Relaxed structures: GaAs/AlAs0.9375Sb0.0625 on AlAs0.875P0.125(001)

Each layer is strained to the substrate's lattice, and an alloy is one quasirandom cell.

Bulk GaAs, strained in its (001) plane (GaAs), relaxed in r2SCAN+rVV10:
{"group": "I-4m2", "cell": {"a": 3.988, "c": 5.661}, "sites": [["As", "2d", 0, 0.5, 0.75], ["Ga", "2a", 0, 0, 0]]}

Bulk AlAs0.9375Sb0.0625, strained in its (001) plane (AlAs0.9375Sb0.0625), relaxed in r2SCAN+rVV10:
{"group": "P-4m2", "cell": {"a": 7.976, "c": 11.504}, "sites": [["Al", "4j", 0, 0.2501, 0.1246], ["Al", "4j", 0, 0.2621, 0.6326], ["Al", "4k", 0.2506, 0.5, 0.3751], ["Al", "4k", 0.2519, 0.5, 0.8771], ["As", "1a", 0, 0, 0], ["As", "1b", 0.5, 0.5, 0], ["As", "1c", 0.5, 0.5, 0.5], ["As", "2g", 0, 0.5, 0.4997], ["As", "2g", 0, 0.5, 0], ["As", "8l", 0.2518, 0.2527, 0.2475], ["Sb", "1d", 0, 0, 0.5]]}

A superlattice of the two layers (24 Al, 47 As, 24 Ga and 1 Sb atoms), relaxed in r2SCAN:
96
Lattice="7.9762 0 0 0 7.9762 0 0 0 34.2377" pbc="T T T"
Ga 0 3.999 0.704
Ga 3.988 3.989 0.685
Ga 0 7.965 0.704
Ga 3.988 7.975 0.685
As 1.999 3.992 2.114
As 5.977 3.992 2.114
As 1.999 7.972 2.114
As 5.977 7.972 2.114
Ga 1.995 1.994 3.529
Ga 5.981 1.994 3.529
Ga 1.998 5.982 3.537
Ga 5.978 5.982 3.537
As 0 1.994 4.948
As 3.988 1.994 4.951
As 0 5.982 4.951
As 3.988 5.982 4.959
Ga 0 0 6.37
Ga 3.988 0.002 6.374
Ga 0 3.988 6.37
Ga 3.988 3.986 6.374
As 1.993 0.001 7.791
As 5.983 0.001 7.791
As 1.993 3.987 7.791
As 5.983 3.987 7.791
Ga 1.993 1.994 9.211
Ga 5.983 1.994 9.211
Ga 1.994 5.982 9.21
Ga 5.982 5.982 9.21
As 0 1.994 10.631
As 3.988 1.994 10.629
As 0 5.982 10.629
As 3.988 5.982 10.629
Ga 0 0 12.048
Ga 3.988 0.001 12.049
Ga 0 3.988 12.048
Ga 3.988 3.987 12.049
As 1.994 0.001 13.467
As 5.983 0.001 13.467
As 1.994 3.987 13.467
As 5.983 3.987 13.467
Ga 1.993 1.994 14.888
Ga 5.983 1.994 14.888
Ga 1.993 5.982 14.886
Ga 5.983 5.982 14.886
As 0 1.994 16.317
As 3.988 1.994 16.313
As 0 5.982 16.313
As 3.988 5.982 16.307
Al 0 3.99 17.734
Al 3.988 3.992 17.726
Al 0 7.974 17.734
Al 3.988 7.972 17.726
As 1.998 3.993 19.154
As 5.978 3.993 19.154
As 1.998 7.971 19.154
As 5.978 7.971 19.154
Al 2.006 1.994 20.568
Al 5.971 1.994 20.568
Al 1.996 5.982 20.588
Al 5.98 5.982 20.588
As 0 1.994 21.962
As 3.988 1.994 22.012
As 0 5.982 22.012
As 3.988 5.982 22.02
Al 0 0.026 23.406
Al 3.988 0.002 23.445
Al 0 3.962 23.406
Al 3.988 3.986 23.445
As 1.975 0.025 24.85
As 6.001 0.025 24.85
As 1.975 3.963 24.85
As 6.001 3.963 24.85
Al 1.896 5.982 26.228
Al 6.08 5.982 26.228
Al 1.989 1.994 26.321
Al 5.988 1.994 26.321
As 0 1.994 27.756
As 3.988 1.994 27.754
As 0 5.982 27.758
Sb 3.988 5.982 27.757
Al 0 0.005 29.192
Al 0 3.983 29.192
Al 3.988 0.099 29.285
Al 3.988 3.889 29.285
As 1.969 0.019 30.664
As 6.007 0.019 30.664
As 1.969 3.969 30.664
As 6.007 3.969 30.664
Al 1.967 1.994 32.107
Al 6.009 1.994 32.107
Al 1.992 5.982 32.07
Al 5.984 5.982 32.07
As 0 1.994 33.545
As 3.988 1.994 33.495
As 0 5.982 33.497
As 3.988 5.982 33.489
